Relaxed point defects in FeCo (Fd-3m)

Each is one defect in a periodic cell, named by the atoms that it adds and removes. Nearby atoms may have rearranged, and its site needn't be the most stable one. Unless it was free, the lattice is the bulk crystal's, which may come from another functional.

Pt in place of one Co atom (Co31Fe32Pt, net moment 148.2 μB), relaxed in r2SCAN:
64
Lattice="-5.663 -5.663 5.663 -5.663 5.663 5.663 -5.663 5.663 -5.663" pbc="T T T"
Co -6.374 4.95 -3.541
Co -7.785 3.539 -2.125
Fe -4.948 3.537 -2.125
Fe -7.787 6.376 -2.125
Fe -9.198 2.126 -0.698
Co -6.36 2.129 -0.714
Fe -3.536 2.126 -0.706
Co -9.195 4.965 -0.714
Fe -6.366 4.958 -0.708
Fe -9.199 7.789 -0.706
Fe -10.652 0.672 0.671
Co -7.734 0.662 0.661
Fe -4.947 0.713 0.712
Co -2.122 0.713 0.712
Co -4.949 3.539 0.712
Co -10.662 3.59 0.661
Fe -7.744 3.58 0.671
Fe -10.611 6.377 0.712
Co -7.785 6.376 0.712
Co -10.611 9.202 0.712
Fe -9.198 -0.697 2.125
Co -6.36 -0.713 2.128
Fe -3.536 -0.706 2.125
Fe -12.021 2.126 2.125
Pt -9.198 2.126 2.125
Fe -6.375 2.126 2.125
Co -3.536 2.126 2.125
Fe -9.198 4.949 2.125
Co -12.038 4.965 2.128
Co -6.359 4.965 2.122
Fe -12.03 7.789 2.125
Co -9.198 7.789 2.125
Co -7.785 -2.124 3.538
Fe -4.948 -2.124 3.536
Co -4.949 0.713 3.538
Co -13.449 3.539 3.538
Fe -4.947 3.539 3.538
Fe -13.449 6.376 3.536
Co -10.612 6.375 3.538
Fe -7.786 6.377 3.538
Co -10.662 0.662 3.589
Fe -7.744 0.672 3.579
Fe -10.652 3.58 3.579
Co -7.734 3.59 3.589
Co -6.374 -3.54 4.949
Fe -9.198 2.126 4.948
Co -14.865 4.95 4.949
Co -9.195 -0.713 4.964
Fe -6.366 -0.707 4.958
Co -12.038 2.129 4.964
Co -6.36 2.122 4.964
Fe -12.031 4.958 4.957
Co -9.202 4.965 4.964
Fe -6.368 4.957 4.956
Fe -7.787 -2.125 6.375
Fe -10.611 0.713 6.377
Co -7.785 0.713 6.375
Fe -13.449 3.537 6.375
Co -10.612 3.539 6.375
Fe -7.786 3.539 6.377
Fe -9.199 -0.706 7.788
Fe -12.03 2.126 7.788
Co -9.198 2.126 7.788
Co -10.611 0.713 9.201

Ag in place of one Fe atom (AgCo32Fe31, net moment 146.2 μB), relaxed in r2SCAN:
64
Lattice="-5.663 -5.663 5.663 -5.663 5.663 5.663 -5.663 5.663 -5.663" pbc="T T T"
Co -6.422 4.903 -3.488
Co -7.787 3.539 -2.123
Fe -4.95 3.531 -2.115
Fe -7.795 6.376 -2.115
Co -6.365 2.122 -0.706
Fe -3.544 2.122 -0.707
Fe -9.167 2.159 -0.743
Co -9.204 4.961 -0.706
Fe -6.37 4.956 -0.704
Fe -9.204 7.782 -0.707
Ag -10.618 0.708 0.708
Co -7.793 0.708 0.708
Fe -4.955 0.708 0.708
Co -2.117 0.708 0.708
Co -10.618 3.533 0.708
Fe -7.778 3.548 0.703
Co -4.955 3.539 0.708
Fe -10.618 6.371 0.708
Co -7.787 6.371 0.708
Co -10.618 9.209 0.708
Co -6.365 -0.706 2.122
Fe -3.544 -0.707 2.122
Fe -6.367 2.122 2.122
Co -3.545 2.122 2.122
Co -12.032 4.961 2.122
Fe -9.204 4.959 2.122
Co -6.369 4.957 2.118
Fe -12.033 7.782 2.122
Co -9.204 7.781 2.122
Fe -9.167 -0.743 2.159
Fe -12.069 2.159 2.159
Co -9.151 2.175 2.175
Co -7.787 -2.123 3.539
Fe -4.95 -2.115 3.531
Co -10.618 0.708 3.533
Fe -7.778 0.703 3.548
Co -4.955 0.708 3.539
Co -13.449 3.539 3.539
Fe -10.623 3.548 3.548
Co -7.786 3.54 3.54
Fe -4.96 3.531 3.531
Fe -13.441 6.376 3.531
Co -10.618 6.371 3.539
Fe -7.795 6.366 3.531
Co -6.422 -3.488 4.903
Co -14.814 4.903 4.903
Fe -6.406 4.92 4.92
Co -9.204 -0.706 4.961
Fe -6.37 -0.704 4.956
Co -12.032 2.122 4.961
Fe -9.204 2.122 4.959
Co -6.369 2.118 4.957
Fe -12.029 4.956 4.956
Co -9.208 4.957 4.957
Fe -7.795 -2.115 6.376
Fe -10.618 0.708 6.371
Co -7.787 0.708 6.371
Fe -13.441 3.531 6.376
Co -10.618 3.539 6.371
Fe -7.795 3.531 6.366
Fe -9.204 -0.707 7.782
Fe -12.033 2.122 7.782
Co -9.204 2.122 7.781
Co -10.618 0.708 9.209

Ag in place of one Co atom (AgCo31Fe32, net moment 147.2 μB), relaxed in r2SCAN:
64
Lattice="-5.663 -5.663 5.663 -5.663 5.663 5.663 -5.663 5.663 -5.663" pbc="T T T"
Co -6.375 4.95 -3.541
Co -7.783 3.541 -2.129
Fe -4.947 3.538 -2.126
Fe -7.786 6.377 -2.126
Fe -9.199 2.126 -0.699
Co -6.359 2.129 -0.714
Fe -3.535 2.126 -0.706
Co -9.195 4.965 -0.714
Fe -6.363 4.961 -0.711
Fe -9.198 7.789 -0.706
Fe -10.665 0.659 0.658
Co -7.733 0.66 0.659
Fe -4.948 0.714 0.713
Co -2.126 0.71 0.71
Co -4.945 3.541 0.71
Co -10.665 3.591 0.659
Fe -7.731 3.593 0.658
Fe -10.61 6.376 0.713
Co -7.783 6.38 0.71
Co -10.614 9.198 0.71
Fe -9.199 -0.698 2.125
Co -6.359 -0.713 2.129
Fe -3.535 -0.706 2.125
Fe -12.022 2.126 2.125
Ag -9.198 2.126 2.125
Fe -6.375 2.126 2.125
Co -3.535 2.126 2.125
Fe -9.199 4.949 2.125
Co -12.038 4.965 2.128
Co -6.359 4.965 2.121
Fe -12.03 7.789 2.125
Co -9.198 7.789 2.125
Co -7.783 -2.128 3.54
Fe -4.947 -2.125 3.537
Co -4.945 0.711 3.54
Co -13.452 3.541 3.54
Fe -4.948 3.538 3.537
Fe -13.449 6.377 3.537
Co -10.614 6.379 3.54
Fe -7.786 6.376 3.537
Co -10.665 0.66 3.591
Fe -7.731 0.659 3.592
Fe -10.665 3.593 3.592
Co -7.733 3.592 3.591
Co -6.375 -3.54 4.949
Fe -9.199 2.126 4.949
Co -14.865 4.95 4.949
Co -9.195 -0.713 4.964
Fe -6.363 -0.71 4.961
Co -12.038 2.129 4.964
Co -6.359 2.122 4.964
Fe -12.034 4.961 4.96
Co -9.202 4.965 4.964
Fe -6.371 4.954 4.953
Fe -7.786 -2.125 6.376
Fe -10.61 0.714 6.376
Co -7.783 0.711 6.379
Fe -13.449 3.538 6.376
Co -10.614 3.541 6.379
Fe -7.786 3.538 6.376
Fe -9.198 -0.706 7.788
Fe -12.03 2.126 7.788
Co -9.198 2.126 7.788
Co -10.614 0.71 9.197

Ni in place of one Fe atom (Co32Fe31Ni, net moment 147.2 μB), relaxed in r2SCAN:
64
Lattice="-5.663 -5.663 5.663 -5.663 5.663 5.663 -5.663 5.663 -5.663" pbc="T T T"
Co -6.383 4.941 -3.521
Co -7.786 3.538 -2.119
Fe -4.947 3.54 -2.121
Fe -7.784 6.377 -2.121
Fe -9.205 2.119 -0.7
Co -6.367 2.125 -0.706
Fe -3.535 2.125 -0.705
Co -9.199 4.957 -0.705
Fe -6.366 4.959 -0.706
Fe -9.2 7.789 -0.705
Ni -10.615 0.71 0.709
Co -7.814 0.71 0.709
Fe -4.951 0.71 0.709
Co -2.089 0.71 0.709
Co -10.614 3.511 0.709
Fe -7.781 3.543 0.705
Co -4.951 3.542 0.709
Fe -10.614 6.373 0.709
Co -7.783 6.373 0.709
Co -10.614 9.236 0.709
Fe -9.205 -0.699 2.119
Co -6.367 -0.705 2.124
Fe -3.535 -0.705 2.124
Fe -12.023 2.119 2.119
Co -9.182 2.142 2.142
Fe -6.367 2.124 2.123
Co -3.535 2.125 2.124
Co -12.029 4.957 2.124
Fe -9.2 4.957 2.123
Co -6.366 4.958 2.125
Fe -12.029 7.789 2.124
Co -9.199 7.789 2.124
Co -7.786 -2.118 3.537
Fe -4.947 -2.12 3.539
Co -10.614 0.71 3.51
Fe -7.781 0.706 3.543
Co -4.951 0.71 3.541
Co -13.442 3.538 3.537
Fe -10.618 3.543 3.542
Co -7.779 3.545 3.544
Fe -4.956 3.54 3.539
Fe -13.444 6.377 3.539
Co -10.614 6.373 3.541
Fe -7.784 6.369 3.539
Co -6.383 -3.521 4.94
Co -14.845 4.941 4.94
Co -9.199 -0.705 4.957
Fe -6.366 -0.706 4.958
Co -12.029 2.125 4.957
Fe -9.2 2.124 4.957
Co -6.366 2.126 4.957
Fe -12.03 4.959 4.958
Co -9.198 4.958 4.957
Fe -6.36 4.964 4.963
Fe -7.784 -2.12 6.376
Fe -10.614 0.71 6.372
Co -7.783 0.71 6.372
Fe -13.444 3.54 6.376
Co -10.614 3.541 6.372
Fe -7.784 3.54 6.368
Fe -9.2 -0.704 7.788
Fe -12.029 2.124 7.788
Co -9.199 2.125 7.788
Co -10.614 0.71 9.235

Ni in place of one Co atom (Co31Fe32Ni, net moment 148.2 μB), relaxed in r2SCAN:
64
Lattice="-5.663 -5.663 5.663 -5.663 5.663 5.663 -5.663 5.663 -5.663" pbc="T T T"
Co -6.367 4.957 -3.54
Co -7.784 3.54 -2.122
Fe -4.95 3.541 -2.124
Fe -7.783 6.375 -2.124
Fe -9.198 2.126 -0.686
Co -6.366 2.128 -0.707
Fe -3.535 2.126 -0.706
Co -9.196 4.958 -0.707
Fe -6.368 4.956 -0.706
Fe -9.198 7.789 -0.706
Fe -10.622 0.702 0.701
Co -7.769 0.697 0.696
Fe -4.951 0.712 0.711
Co -2.12 0.711 0.71
Fe -7.775 3.549 0.701
Co -4.951 3.54 0.71
Co -10.627 3.555 0.696
Fe -10.613 6.374 0.711
Co -7.784 6.373 0.71
Co -10.613 9.204 0.71
Fe -9.198 -0.686 2.125
Co -6.366 -0.706 2.127
Fe -3.535 -0.706 2.125
Fe -12.01 2.126 2.125
Ni -9.199 2.125 2.125
Fe -6.387 2.126 2.125
Co -3.535 2.126 2.125
Fe -9.198 4.937 2.125
Co -12.031 4.958 2.127
Co -6.366 4.958 2.123
Fe -12.03 7.789 2.125
Co -9.198 7.789 2.125
Co -7.784 -2.122 3.54
Fe -4.95 -2.123 3.54
Fe -7.775 0.702 3.549
Co -4.951 0.711 3.54
Co -13.446 3.54 3.54
Fe -10.622 3.549 3.549
Fe -4.951 3.54 3.539
Fe -13.447 6.375 3.54
Co -10.613 6.373 3.54
Fe -7.784 6.374 3.539
Co -10.627 0.697 3.554
Co -7.769 3.555 3.554
Fe -9.198 2.126 4.937
Co -6.368 -3.54 4.956
Co -9.196 -0.706 4.957
Fe -6.368 -0.705 4.956
Co -12.031 2.128 4.957
Co -6.366 2.124 4.957
Co -14.864 4.957 4.956
Fe -12.029 4.956 4.956
Co -9.201 4.958 4.957
Fe -6.366 4.958 4.958
Fe -7.783 -2.123 6.374
Fe -10.613 0.712 6.373
Co -7.784 0.711 6.372
Fe -13.447 3.541 6.374
Co -10.613 3.54 6.372
Fe -7.784 3.54 6.373
Fe -9.198 -0.706 7.788
Fe -12.03 2.126 7.788
Co -9.198 2.126 7.788
Co -10.613 0.711 9.203
